Relaxed structures from a DFT study of H2S adsorbed on bare Ni(100)

They can include metastable forms and reference structures, such as a clean host or a free molecule. Learned potentials proposed many of the starting structures, and made any amorphous part.

A slab (H2Ni64S, net moment 47.1 μB), relaxed in r2SCAN+rVV10 with the first 32 atoms held:
67
Lattice="9.8011 0 0 0 9.8011 0 0 0 22" pbc="T T F"
Ni 1.225 1.225 5
Ni 3.675 1.225 5
Ni 6.126 1.225 5
Ni 8.576 1.225 5
Ni 1.225 3.675 5
Ni 3.675 3.675 5
Ni 6.126 3.675 5
Ni 8.576 3.675 5
Ni 1.225 6.126 5
Ni 3.675 6.126 5
Ni 6.126 6.126 5
Ni 8.576 6.126 5
Ni 1.225 8.576 5
Ni 3.675 8.576 5
Ni 6.126 8.576 5
Ni 8.576 8.576 5
Ni 0 0 6.733
Ni 2.45 0 6.733
Ni 4.901 0 6.733
Ni 7.351 0 6.733
Ni 0 2.45 6.733
Ni 2.45 2.45 6.733
Ni 4.901 2.45 6.733
Ni 7.351 2.45 6.733
Ni 0 4.901 6.733
Ni 2.45 4.901 6.733
Ni 4.901 4.901 6.733
Ni 7.351 4.901 6.733
Ni 0 7.351 6.733
Ni 2.45 7.351 6.733
Ni 4.901 7.351 6.733
Ni 7.351 7.351 6.733
Ni 1.229 1.233 8.496
Ni 3.678 1.23 8.47
Ni 6.126 1.229 8.496
Ni 8.577 1.227 8.495
Ni 1.232 3.667 8.5
Ni 3.671 3.679 8.479
Ni 6.122 3.669 8.502
Ni 8.583 3.683 8.495
Ni 1.225 6.122 8.462
Ni 3.679 6.119 8.485
Ni 6.125 6.121 8.491
Ni 8.569 6.131 8.488
Ni 1.223 8.583 8.492
Ni 3.668 8.564 8.49
Ni 6.124 8.575 8.502
Ni 8.581 8.574 8.513
Ni 0.007 0.011 10.16
Ni 7.348 0.006 10.162
Ni 7.365 2.454 10.158
Ni 9.797 2.453 10.158
Ni 4.928 4.926 10.225
Ni 7.359 4.9 10.155
Ni 9.797 4.91 10.172
Ni 0.012 7.344 10.175
Ni 2.444 7.347 10.168
Ni 7.34 7.345 10.16
Ni 4.894 7.35 10.151
Ni 2.452 9.791 10.171
Ni 4.891 9.786 10.171
Ni 2.439 2.432 10.265
Ni 4.918 2.427 10.261
Ni 2.408 4.937 10.267
H 3.668 0.956 10.822
H 1.208 6.151 10.829
S 3.687 3.748 11.545

A slab (H2Ni64S, net moment 40.3 μB), relaxed in rev-vdW-DF2 with the first 32 atoms held:
67
Lattice="9.8913 0 0 0 9.8913 0 0 0 22.2024" pbc="T T F"
Ni 1.236 1.236 5.046
Ni 3.709 1.236 5.046
Ni 6.182 1.236 5.046
Ni 8.655 1.236 5.046
Ni 1.236 3.709 5.046
Ni 3.709 3.709 5.046
Ni 6.182 3.709 5.046
Ni 8.655 3.709 5.046
Ni 1.236 6.182 5.046
Ni 3.709 6.182 5.046
Ni 6.182 6.182 5.046
Ni 8.655 6.182 5.046
Ni 1.236 8.655 5.046
Ni 3.709 8.655 5.046
Ni 6.182 8.655 5.046
Ni 8.655 8.655 5.046
Ni 0 0 6.795
Ni 2.473 0 6.795
Ni 4.946 0 6.795
Ni 7.419 0 6.795
Ni 0 2.473 6.795
Ni 2.473 2.473 6.795
Ni 4.946 2.473 6.795
Ni 7.419 2.473 6.795
Ni 0 4.946 6.795
Ni 2.473 4.946 6.795
Ni 4.946 4.946 6.795
Ni 7.419 4.946 6.795
Ni 0 7.419 6.795
Ni 2.473 7.419 6.795
Ni 4.946 7.419 6.795
Ni 7.419 7.419 6.795
Ni 1.235 1.236 8.567
Ni 3.705 1.236 8.557
Ni 6.187 1.236 8.557
Ni 8.657 1.236 8.567
Ni 1.238 3.704 8.559
Ni 3.719 3.719 8.572
Ni 6.173 3.719 8.572
Ni 8.653 3.704 8.559
Ni 1.238 6.182 8.555
Ni 3.721 6.182 8.582
Ni 6.17 6.182 8.582
Ni 8.653 6.182 8.555
Ni 3.719 8.645 8.572
Ni 6.172 8.645 8.573
Ni 1.238 8.66 8.56
Ni 8.653 8.66 8.56
Ni 2.445 4.943 10.245
Ni 7.447 4.943 10.245
Ni 2.445 7.421 10.245
Ni 7.446 7.421 10.245
Ni 2.477 -0.001 10.258
Ni 4.945 0.029 10.254
Ni 7.414 -0.001 10.258
Ni 4.946 2.444 10.254
Ni 0 2.475 10.26
Ni 2.477 2.474 10.258
Ni 7.415 2.473 10.258
Ni 0 4.948 10.252
Ni 0 7.416 10.252
Ni 0 9.889 10.26
Ni 4.946 4.86 10.377
Ni 4.945 7.504 10.376
S 4.946 6.183 12.074
H 3.941 6.184 13.007
H 5.953 6.184 13.005

A slab (H2Ni64S, net moment 40.2 μB), relaxed in vdW-DF2 with the first 32 atoms held:
67
Lattice="10.2343 0 0 0 10.2343 0 0 0 22.9724" pbc="T T F"
Ni 1.279 1.279 5.221
Ni 3.837 1.279 5.221
Ni 6.397 1.279 5.221
Ni 8.955 1.279 5.221
Ni 1.279 3.837 5.221
Ni 3.837 3.837 5.221
Ni 6.397 3.837 5.221
Ni 8.955 3.837 5.221
Ni 1.279 6.397 5.221
Ni 3.837 6.397 5.221
Ni 6.397 6.397 5.221
Ni 8.955 6.397 5.221
Ni 1.279 8.955 5.221
Ni 3.837 8.955 5.221
Ni 6.397 8.955 5.221
Ni 8.955 8.955 5.221
Ni 0 0 7.031
Ni 2.558 0 7.031
Ni 5.118 0 7.031
Ni 7.676 0 7.031
Ni 0 2.558 7.031
Ni 2.558 2.558 7.031
Ni 5.118 2.558 7.031
Ni 7.676 2.558 7.031
Ni 0 5.118 7.031
Ni 2.558 5.118 7.031
Ni 5.118 5.118 7.031
Ni 7.676 5.118 7.031
Ni 0 7.676 7.031
Ni 2.558 7.676 7.031
Ni 5.118 7.676 7.031
Ni 7.676 7.676 7.031
Ni 1.282 6.397 8.848
Ni 8.952 6.397 8.848
Ni 1.278 1.279 8.864
Ni 3.833 1.279 8.851
Ni 6.403 1.279 8.851
Ni 8.957 1.279 8.864
Ni 1.281 3.831 8.853
Ni 8.953 3.831 8.853
Ni 3.853 3.854 8.876
Ni 6.383 3.854 8.876
Ni 3.857 6.397 8.893
Ni 6.378 6.397 8.893
Ni 3.852 8.939 8.876
Ni 6.382 8.939 8.877
Ni 1.281 8.962 8.854
Ni 8.953 8.962 8.854
Ni 2.562 0 10.606
Ni 5.117 0.037 10.605
Ni 7.672 0 10.606
Ni 5.118 2.522 10.605
Ni 0 2.562 10.609
Ni 2.563 2.559 10.605
Ni 7.673 2.558 10.605
Ni 0 5.12 10.598
Ni 2.522 5.111 10.588
Ni 7.712 5.111 10.588
Ni 0 7.673 10.598
Ni 2.522 7.682 10.588
Ni 7.713 7.682 10.588
Ni 0 10.232 10.609
Ni 5.118 4.999 10.761
Ni 5.117 7.794 10.761
S 5.118 6.396 12.556
H 4.119 6.395 13.484
H 6.119 6.395 13.483

A slab (H2Ni64S, net moment 42.9 μB), relaxed in RPBE with the first 32 atoms held:
67
Lattice="10.0491 0 0 0 10.0491 0 0 0 22.5566" pbc="T T F"
Ni 1.256 1.256 5.127
Ni 3.768 1.256 5.127
Ni 6.281 1.256 5.127
Ni 8.793 1.256 5.127
Ni 1.256 3.768 5.127
Ni 3.768 3.768 5.127
Ni 6.281 3.768 5.127
Ni 8.793 3.768 5.127
Ni 1.256 6.281 5.127
Ni 3.768 6.281 5.127
Ni 6.281 6.281 5.127
Ni 8.793 6.281 5.127
Ni 1.256 8.793 5.127
Ni 3.768 8.793 5.127
Ni 6.281 8.793 5.127
Ni 8.793 8.793 5.127
Ni 0 0 6.903
Ni 2.512 0 6.903
Ni 5.025 0 6.903
Ni 7.537 0 6.903
Ni 0 2.512 6.903
Ni 2.512 2.512 6.903
Ni 5.025 2.512 6.903
Ni 7.537 2.512 6.903
Ni 0 5.025 6.903
Ni 2.512 5.025 6.903
Ni 5.025 5.025 6.903
Ni 7.537 5.025 6.903
Ni 0 7.537 6.903
Ni 2.512 7.537 6.903
Ni 5.025 7.537 6.903
Ni 7.537 7.537 6.903
Ni 1.255 1.256 8.704
Ni 3.765 1.256 8.694
Ni 6.285 1.256 8.694
Ni 8.795 1.256 8.704
Ni 1.258 3.763 8.696
Ni 3.781 3.782 8.714
Ni 6.269 3.782 8.714
Ni 8.791 3.763 8.696
Ni 1.259 6.281 8.691
Ni 3.782 6.281 8.722
Ni 6.267 6.281 8.722
Ni 8.79 6.281 8.691
Ni 1.258 8.798 8.697
Ni 3.781 8.78 8.714
Ni 6.269 8.78 8.715
Ni 8.791 8.798 8.697
Ni 2.516 0 10.413
Ni 5.024 0.028 10.41
Ni 7.533 0 10.413
Ni 0 2.515 10.415
Ni 2.517 2.513 10.412
Ni 5.025 2.485 10.41
Ni 7.533 2.512 10.412
Ni 0 5.027 10.405
Ni 2.481 5.021 10.399
Ni 7.568 5.021 10.399
Ni 0 7.534 10.406
Ni 2.481 7.54 10.399
Ni 7.568 7.54 10.399
Ni 0 10.047 10.415
Ni 5.025 4.947 10.553
Ni 5.024 7.615 10.553
S 5.025 6.282 12.289
H 4.03 6.282 13.23
H 6.022 6.282 13.229

A slab (H2Ni64S, net moment 38.7 μB), relaxed in rev-vdW-DF2 with the first 32 atoms held:
67
Lattice="9.8913 0 0 0 9.8913 0 0 0 22.2024" pbc="T T F"
Ni 1.236 1.236 5.046
Ni 3.709 1.236 5.046
Ni 6.182 1.236 5.046
Ni 8.655 1.236 5.046
Ni 1.236 3.709 5.046
Ni 3.709 3.709 5.046
Ni 6.182 3.709 5.046
Ni 8.655 3.709 5.046
Ni 1.236 6.182 5.046
Ni 3.709 6.182 5.046
Ni 6.182 6.182 5.046
Ni 8.655 6.182 5.046
Ni 1.236 8.655 5.046
Ni 3.709 8.655 5.046
Ni 6.182 8.655 5.046
Ni 8.655 8.655 5.046
Ni 0 0 6.795
Ni 2.473 0 6.795
Ni 4.946 0 6.795
Ni 7.419 0 6.795
Ni 0 2.473 6.795
Ni 2.473 2.473 6.795
Ni 4.946 2.473 6.795
Ni 7.419 2.473 6.795
Ni 0 4.946 6.795
Ni 2.473 4.946 6.795
Ni 4.946 4.946 6.795
Ni 7.419 4.946 6.795
Ni 0 7.419 6.795
Ni 2.473 7.419 6.795
Ni 4.946 7.419 6.795
Ni 7.419 7.419 6.795
Ni 6.182 1.236 8.526
Ni 1.236 6.182 8.526
Ni 6.182 6.182 8.535
Ni 1.236 1.236 8.565
Ni 3.702 1.236 8.559
Ni 8.662 1.236 8.559
Ni 1.236 3.702 8.559
Ni 3.712 3.712 8.578
Ni 6.182 3.718 8.563
Ni 8.652 3.712 8.579
Ni 3.718 6.182 8.563
Ni 8.647 6.182 8.564
Ni 6.182 8.647 8.564
Ni 1.236 8.662 8.559
Ni 3.712 8.652 8.578
Ni 8.652 8.652 8.579
Ni 0 0 10.258
Ni 2.473 0 10.258
Ni 4.953 0.015 10.271
Ni 7.411 0.015 10.271
Ni 0 2.473 10.258
Ni 2.473 2.473 10.258
Ni 4.953 2.458 10.271
Ni 7.411 2.458 10.271
Ni 4.92 4.92 10.322
Ni 7.444 4.92 10.322
Ni 0.015 4.953 10.271
Ni 2.458 4.953 10.271
Ni 0.015 7.411 10.271
Ni 2.458 7.411 10.271
Ni 4.92 7.444 10.322
Ni 7.444 7.444 10.322
H 6.182 1.236 10.879
H 1.237 6.182 10.879
S 6.182 6.182 11.588

A slab (H2Ni64S, net moment 39 μB), relaxed in vdW-DF2 with the first 32 atoms held:
67
Lattice="10.2343 0 0 0 10.2343 0 0 0 22.9724" pbc="T T F"
Ni 1.279 1.279 5.221
Ni 3.837 1.279 5.221
Ni 6.397 1.279 5.221
Ni 8.955 1.279 5.221
Ni 1.279 3.837 5.221
Ni 3.837 3.837 5.221
Ni 6.397 3.837 5.221
Ni 8.955 3.837 5.221
Ni 1.279 6.397 5.221
Ni 3.837 6.397 5.221
Ni 6.397 6.397 5.221
Ni 8.955 6.397 5.221
Ni 1.279 8.955 5.221
Ni 3.837 8.955 5.221
Ni 6.397 8.955 5.221
Ni 8.955 8.955 5.221
Ni 0 0 7.031
Ni 2.558 0 7.031
Ni 5.118 0 7.031
Ni 7.676 0 7.031
Ni 0 2.558 7.031
Ni 2.558 2.558 7.031
Ni 5.118 2.558 7.031
Ni 7.676 2.558 7.031
Ni 0 5.118 7.031
Ni 2.558 5.118 7.031
Ni 5.118 5.118 7.031
Ni 7.676 5.118 7.031
Ni 0 7.676 7.031
Ni 2.558 7.676 7.031
Ni 5.118 7.676 7.031
Ni 7.676 7.676 7.031
Ni 6.397 1.279 8.805
Ni 1.279 6.397 8.805
Ni 6.397 6.397 8.817
Ni 1.279 1.279 8.866
Ni 3.83 1.279 8.856
Ni 8.963 1.279 8.856
Ni 1.279 3.83 8.856
Ni 3.845 3.845 8.89
Ni 6.397 3.85 8.861
Ni 8.948 3.845 8.89
Ni 3.85 6.397 8.861
Ni 8.943 6.397 8.861
Ni 3.845 8.948 8.89
Ni 6.397 8.943 8.861
Ni 8.948 8.948 8.89
Ni 1.279 8.963 8.856
Ni 5.131 0.019 10.623
Ni 7.662 0.019 10.623
Ni 5.131 2.54 10.623
Ni 7.662 2.54 10.623
Ni 2.561 2.561 10.605
Ni 10.232 2.561 10.606
Ni 0.019 5.131 10.623
Ni 2.54 5.131 10.623
Ni 0.019 7.662 10.623
Ni 2.54 7.662 10.623
Ni 2.561 10.232 10.606
Ni 10.232 10.232 10.606
Ni 5.088 5.088 10.687
Ni 7.705 5.088 10.687
Ni 5.088 7.705 10.687
Ni 7.705 7.705 10.687
H 6.396 1.279 11.233
H 1.28 6.396 11.233
S 6.396 6.397 11.991

A slab (H2Ni64S, net moment 41.1 μB), relaxed in RPBE with the first 32 atoms held:
67
Lattice="10.0491 0 0 0 10.0491 0 0 0 22.5566" pbc="T T F"
Ni 1.256 1.256 5.127
Ni 3.768 1.256 5.127
Ni 6.281 1.256 5.127
Ni 8.793 1.256 5.127
Ni 1.256 3.768 5.127
Ni 3.768 3.768 5.127
Ni 6.281 3.768 5.127
Ni 8.793 3.768 5.127
Ni 1.256 6.281 5.127
Ni 3.768 6.281 5.127
Ni 6.281 6.281 5.127
Ni 8.793 6.281 5.127
Ni 1.256 8.793 5.127
Ni 3.768 8.793 5.127
Ni 6.281 8.793 5.127
Ni 8.793 8.793 5.127
Ni 0 0 6.903
Ni 2.512 0 6.903
Ni 5.025 0 6.903
Ni 7.537 0 6.903
Ni 0 2.512 6.903
Ni 2.512 2.512 6.903
Ni 5.025 2.512 6.903
Ni 7.537 2.512 6.903
Ni 0 5.025 6.903
Ni 2.512 5.025 6.903
Ni 5.025 5.025 6.903
Ni 7.537 5.025 6.903
Ni 0 7.537 6.903
Ni 2.512 7.537 6.903
Ni 5.025 7.537 6.903
Ni 7.537 7.537 6.903
Ni 1.256 1.256 8.704
Ni 3.761 1.256 8.696
Ni 6.281 1.256 8.659
Ni 8.801 1.256 8.697
Ni 1.256 3.761 8.696
Ni 3.773 3.773 8.719
Ni 6.281 3.779 8.701
Ni 8.788 3.773 8.72
Ni 1.256 6.281 8.659
Ni 3.779 6.281 8.701
Ni 6.281 6.281 8.668
Ni 8.783 6.281 8.701
Ni 1.256 8.801 8.697
Ni 3.773 8.788 8.72
Ni 6.281 8.783 8.701
Ni 8.788 8.788 8.72
Ni -0.001 -0.001 10.413
Ni 2.513 -0.001 10.413
Ni 5.036 0.019 10.425
Ni 7.525 0.019 10.426
Ni -0.001 2.514 10.413
Ni 2.513 2.514 10.413
Ni 5.036 2.494 10.425
Ni 7.525 2.494 10.425
Ni 0.019 5.036 10.425
Ni 2.494 5.036 10.425
Ni 0.019 7.525 10.426
Ni 2.494 7.526 10.425
Ni 5.005 5.005 10.484
Ni 7.557 5.005 10.485
Ni 5.005 7.557 10.485
Ni 7.557 7.557 10.485
H 6.281 1.256 11.02
H 1.256 6.281 11.02
S 6.281 6.281 11.765
